Relaxed crystal structures

LiC5O4N2H3·H2O (P1), relaxed in HSE06+D3:
{"group": "P1", "cell": {"a": 4.931, "b": 5.362, "c": 6.698, "alpha": 90.53, "beta": 77.3, "gamma": 81.65}, "sites": [["Li", "1a", 0, 0, 0], ["C", "1a", 0.3831, 0.2995, 0.7384], ["C", "1a", 0.6439, 0.212, 0.3861], ["C", "1a", 0.757, 0.5266, 0.5983], ["C", "1a", 0.8102, 0.4014, 0.4148], ["C", "1a", 0.9203, 0.7291, 0.6478], ["O", "1a", 0.1231, 0.7747, 0.5122], ["O", "1a", 0.193, 0.2602, 0.8802], ["O", "1a", 0.2951, 0.7994, 0.1104], ["O", "1a", 0.6753, 0.0873, 0.2243], ["O", "1a", 0.8368, 0.8297, 0.822], ["N", "1a", 0.4404, 0.1709, 0.5529], ["N", "1a", 0.5491, 0.4759, 0.7546], ["H", "1a", 0.2204, 0.7572, 0.2517], ["H", "1a", 0.3182, 0.0327, 0.5407], ["H", "1a", 0.4406, 0.8982, 0.1246], ["H", "1a", 0.5013, 0.5823, 0.8895], ["H", "1a", 0.9742, 0.4393, 0.2885]]}

LiOCN (R3m), relaxed in HSE06+D3:
{"group": "R3m", "cell": {"a": 3.206, "c": 14.154}, "sites": [["Li", "3a", 0, 0, 0], ["O", "3a", 0, 0, 0.4228], ["C", "3a", 0, 0, 0.5082], ["N", "3a", 0, 0, 0.5913]]}

Li2C2O4 (P21/c), relaxed in HSE06+D3:
{"group": "P2_1/n", "cell": {"a": 3.186, "b": 4.753, "c": 9.861, "beta": 103.2}, "sites": [["Li", "4e", 0.3807, 0.4483, 0.1386], ["C", "4e", 0.9499, 0.9461, 0.0686], ["O", "4e", 0.2198, 0.292, 0.9364], ["O", "4e", 0.0442, 0.1044, 0.1714]]}

Li2CN2 (I4/mmm), relaxed in HSE06+D3:
{"group": "I4/mmm", "cell": {"a": 3.594, "c": 8.693}, "sites": [["Li", "4d", 0, 0.5, 0.25], ["C", "2a", 0, 0, 0], ["N", "4e", 0, 0, 0.1405]]}

Li2CO3 (C2/c), relaxed in HSE06+D3:
{"group": "C2/c", "cell": {"a": 8.269, "b": 4.926, "c": 6.056, "beta": 114.84}, "sites": [["Li", "8f", 0.1964, 0.445, 0.8339], ["C", "4e", 0, 0.0683, 0.25], ["O", "4e", 0, 0.325, 0.25], ["O", "8f", 0.147, 0.9373, 0.3121]]}

KLi2(CO3)F (P6322), relaxed in HSE06+D3:
{"group": "P6_322", "cell": {"a": 4.775, "c": 9.844}, "sites": [["K", "2d", "1/3", "2/3", 0.75], ["Li", "4f", "1/3", "2/3", 0.0688], ["C", "2a", 0, 0, 0], ["O", "6g", 0.2676, 0, 0], ["F", "2c", "1/3", "2/3", 0.25]]}

NaLiCO3 (P-62m), relaxed in HSE06+D3:
{"group": "P-62m", "cell": {"a": 8.229, "c": 3.286}, "sites": [["Li", "3f", 0.2873, 0, 0], ["Na", "3g", 0.6518, 0, 0.5], ["C", "1b", 0, 0, 0.5], ["C", "2c", "1/3", "2/3", 0], ["O", "3g", 0.1553, 0, 0.5], ["O", "6j", 0.4874, 0.2507, 0]]}

LiBa(CO3)F (P-6), relaxed in r2SCAN+rVV10:
{"group": "P-6", "cell": {"a": 4.938, "c": 4.252}, "sites": [["C", "1a", 0, 0, 0], ["Li", "1c", "1/3", "2/3", 0], ["F", "1d", "1/3", "2/3", 0.5], ["Ba", "1f", "2/3", "1/3", 0.5], ["O", "3j", 0.2756, 0.0341, 0]]}

LiBa(CO3)F (P-6c2), relaxed in HSE06+D3:
{"group": "P-6c2", "cell": {"a": 4.925, "c": 8.474}, "sites": [["C", "2b", 0, 0, 0.25], ["Li", "2d", "1/3", "2/3", 0.25], ["F", "2c", "1/3", "2/3", 0], ["Ba", "2e", "2/3", "1/3", 0], ["O", "6k", 0.2749, 0.0347, 0.25]]}

LiSr(CO3)F (P-6), relaxed in r2SCAN+rVV10:
{"group": "P-6", "cell": {"a": 4.896, "c": 3.899}, "sites": [["C", "1a", 0, 0, 0], ["Li", "1c", "1/3", "2/3", 0], ["F", "1d", "1/3", "2/3", 0.5], ["Sr", "1f", "2/3", "1/3", 0.5], ["O", "3j", 0.2881, 0.0637, 0]]}

NaLiCO3 (P-6c2), relaxed in HSE06+D3:
{"group": "P-6c2", "cell": {"a": 4.87, "c": 6.225}, "sites": [["C", "2b", 0, 0, 0.25], ["Li", "2d", "1/3", "2/3", 0.25], ["Na", "2e", "2/3", "1/3", 0], ["O", "6k", 0.2651, 0.0047, 0.25]]}

NaLiCO3 (P63/m), relaxed in HSE06+D3:
{"group": "P6_3/m", "cell": {"a": 4.903, "c": 6.051}, "sites": [["Na", "2b", 0, 0, 0], ["C", "2c", "1/3", "2/3", 0.25], ["Li", "2d", "2/3", "1/3", 0.25], ["O", "6h", 0.5972, 0.6726, 0.25]]}

KNaLi2(CO3)2 (P-3), relaxed in r2SCAN+rVV10:
{"group": "P-3", "cell": {"a": 4.998, "c": 6.737}, "sites": [["Na", "1a", 0, 0, 0], ["K", "1b", 0, 0, 0.5], ["C", "2d", "1/3", "2/3", 0.2162], ["Li", "2d", "2/3", "1/3", 0.1929], ["O", "6g", 0.5872, 0.659, 0.2155]]}
